Relaxed point defects in Fe5Pd7 (P4/mmm)

Each is one defect in a periodic cell, named by the atoms that it adds and removes. Nearby atoms may have rearranged, and its site needn't be the most stable one. Unless it was free, the lattice is the bulk crystal's, which may come from another functional.

One Fe vacancy (Fe39Pd56, net moment 135.2 μB), relaxed in PBEsol:
95
Lattice="7.5789 7.5789 0 -7.5789 7.5789 0 0 0 11.263" pbc="T T T"
Pd -1.896 1.896 0
Pd 1.896 1.896 0
Fe -3.789 3.789 0
Fe 0 3.77 0
Fe 3.789 3.789 0
Pd -5.683 5.683 0
Pd -1.894 5.685 0
Pd 1.894 5.685 0
Pd 5.683 5.683 0
Fe -3.809 7.579 0
Fe 0 7.579 0
Fe 3.809 7.579 0
Pd -1.894 9.473 0
Pd 1.894 9.473 0
Fe 0 11.388 0
Pd 0 1.893 1.962
Pd -1.896 3.79 1.958
Pd 1.896 3.79 1.958
Pd -3.789 5.683 1.958
Pd 0 5.685 1.96
Pd 3.789 5.683 1.958
Pd -5.686 7.579 1.962
Pd -1.894 7.579 1.96
Pd 1.894 7.579 1.96
Pd 5.686 7.579 1.962
Pd -3.789 9.475 1.958
Pd 0 9.473 1.96
Pd 3.789 9.475 1.958
Pd -1.896 11.368 1.958
Pd 1.896 11.368 1.958
Pd 0 13.265 1.962
Fe 0 0 3.774
Fe -1.895 1.895 3.783
Fe 1.895 1.895 3.783
Fe -3.789 3.789 3.788
Fe 0 3.769 3.773
Fe 3.789 3.789 3.788
Fe -5.684 5.684 3.783
Fe -1.895 5.684 3.783
Fe 1.895 5.684 3.783
Fe 5.684 5.684 3.783
Fe -3.81 7.579 3.773
Fe 0 7.579 3.792
Fe 3.81 7.579 3.773
Fe -1.895 9.474 3.783
Fe 1.895 9.474 3.783
Fe 0 11.389 3.773
Pd 0 1.892 5.632
Pd -1.893 3.788 5.632
Pd 1.893 3.788 5.632
Pd -3.79 5.685 5.632
Pd 0 5.681 5.632
Pd 3.79 5.685 5.632
Pd -5.687 7.579 5.632
Pd -1.898 7.579 5.632
Pd 1.898 7.579 5.632
Pd 5.687 7.579 5.632
Pd -3.79 9.472 5.632
Pd 0 9.477 5.632
Pd 3.79 9.472 5.632
Pd -1.893 11.369 5.632
Pd 1.893 11.369 5.632
Pd 0 13.266 5.632
Fe 0 0 7.489
Fe -1.895 1.895 7.48
Fe 1.895 1.895 7.48
Fe -3.789 3.789 7.475
Fe 0 3.769 7.49
Fe 3.789 3.789 7.475
Fe -5.684 5.684 7.48
Fe -1.895 5.684 7.48
Fe 1.895 5.684 7.48
Fe 5.684 5.684 7.48
Fe -3.81 7.579 7.49
Fe 0 7.579 7.471
Fe 3.81 7.579 7.49
Fe -1.895 9.474 7.48
Fe 1.895 9.474 7.48
Fe 0 11.389 7.49
Pd 0 1.893 9.301
Pd -1.896 3.79 9.305
Pd 1.896 3.79 9.305
Pd -3.789 5.683 9.305
Pd 0 5.685 9.303
Pd 3.789 5.683 9.305
Pd -5.686 7.579 9.301
Pd -1.894 7.579 9.303
Pd 1.894 7.579 9.303
Pd 5.686 7.579 9.301
Pd -3.789 9.475 9.305
Pd 0 9.473 9.303
Pd 3.789 9.475 9.305
Pd -1.896 11.368 9.305
Pd 1.896 11.368 9.305
Pd 0 13.265 9.301

One Pd vacancy (Fe40Pd55, net moment 138.5 μB), relaxed in PBEsol:
95
Lattice="7.5789 7.5789 0 -7.5789 7.5789 0 0 0 11.263" pbc="T T T"
Fe 0.012 0.012 0
Fe 0.012 3.777 0
Fe 3.777 3.777 0
Pd -1.895 5.684 0
Pd 1.895 5.691 0
Pd 5.684 5.684 0
Fe -3.802 7.591 0
Fe 0.002 7.581 0
Fe 3.788 7.581 0
Pd -1.887 9.474 0
Pd 1.895 9.474 0
Pd 5.677 9.474 0
Fe 0.002 11.367 0
Fe 3.788 11.367 0
Pd 1.895 13.256 0
Pd 0.02 1.895 1.893
Pd 1.895 3.769 1.893
Pd -5.684 7.599 1.893
Pd -3.81 9.474 1.893
Pd -1.891 3.788 1.958
Pd -3.791 5.688 1.958
Pd 0.001 5.68 1.958
Pd 3.788 5.68 1.958
Pd -1.899 7.58 1.958
Pd 1.895 7.579 1.964
Pd 5.688 7.58 1.958
Pd 0 9.474 1.964
Pd 3.79 9.474 1.964
Pd -1.899 11.367 1.958
Pd 1.895 11.369 1.964
Pd 0.001 13.267 1.958
Fe 1.895 1.895 3.739
Fe 0.013 0.013 3.773
Fe -1.872 1.895 3.773
Fe -3.785 3.794 3.789
Fe 0.013 3.776 3.773
Fe 3.776 3.776 3.773
Fe -5.684 5.707 3.773
Fe -1.895 5.684 3.784
Fe 1.895 5.662 3.773
Fe 5.684 5.684 3.784
Fe -3.802 7.592 3.773
Fe -0.004 7.575 3.789
Fe 3.794 7.575 3.789
Fe -1.917 9.474 3.773
Fe 1.895 9.474 3.791
Fe -0.004 11.373 3.789
Pd 0.007 1.895 5.632
Pd -1.888 3.788 5.632
Pd 1.895 3.782 5.632
Pd -3.791 5.691 5.632
Pd 0.001 5.678 5.632
Pd 3.788 5.678 5.632
Pd -5.684 7.586 5.632
Pd -1.901 7.58 5.632
Pd 1.895 7.572 5.632
Pd 5.691 7.58 5.632
Pd -3.797 9.474 5.632
Pd -0.007 9.474 5.632
Pd 3.796 9.474 5.632
Pd -1.901 11.367 5.632
Pd 1.895 11.375 5.632
Pd 0.001 13.27 5.632
Fe 0.013 0.013 7.49
Fe -1.872 1.895 7.49
Fe 1.895 1.895 7.524
Fe -3.785 3.794 7.474
Fe 0.013 3.776 7.49
Fe 3.776 3.776 7.49
Fe -5.684 5.707 7.49
Fe -1.895 5.684 7.479
Fe 1.895 5.662 7.49
Fe 5.684 5.684 7.479
Fe -3.802 7.592 7.49
Fe -0.004 7.575 7.474
Fe 3.794 7.575 7.474
Fe -1.917 9.474 7.49
Fe 1.895 9.474 7.472
Fe -0.004 11.373 7.474
Pd -1.891 3.788 9.305
Pd -3.791 5.688 9.305
Pd 0.001 5.68 9.305
Pd 3.788 5.68 9.305
Pd -1.899 7.58 9.305
Pd 1.895 7.579 9.299
Pd 5.688 7.58 9.305
Pd 0 9.474 9.299
Pd 3.79 9.474 9.299
Pd -1.899 11.367 9.305
Pd 1.895 11.369 9.299
Pd 0.001 13.267 9.305
Pd 0.02 1.895 9.37
Pd 1.895 3.769 9.37
Pd -5.684 7.599 9.37
Pd -3.81 9.474 9.37
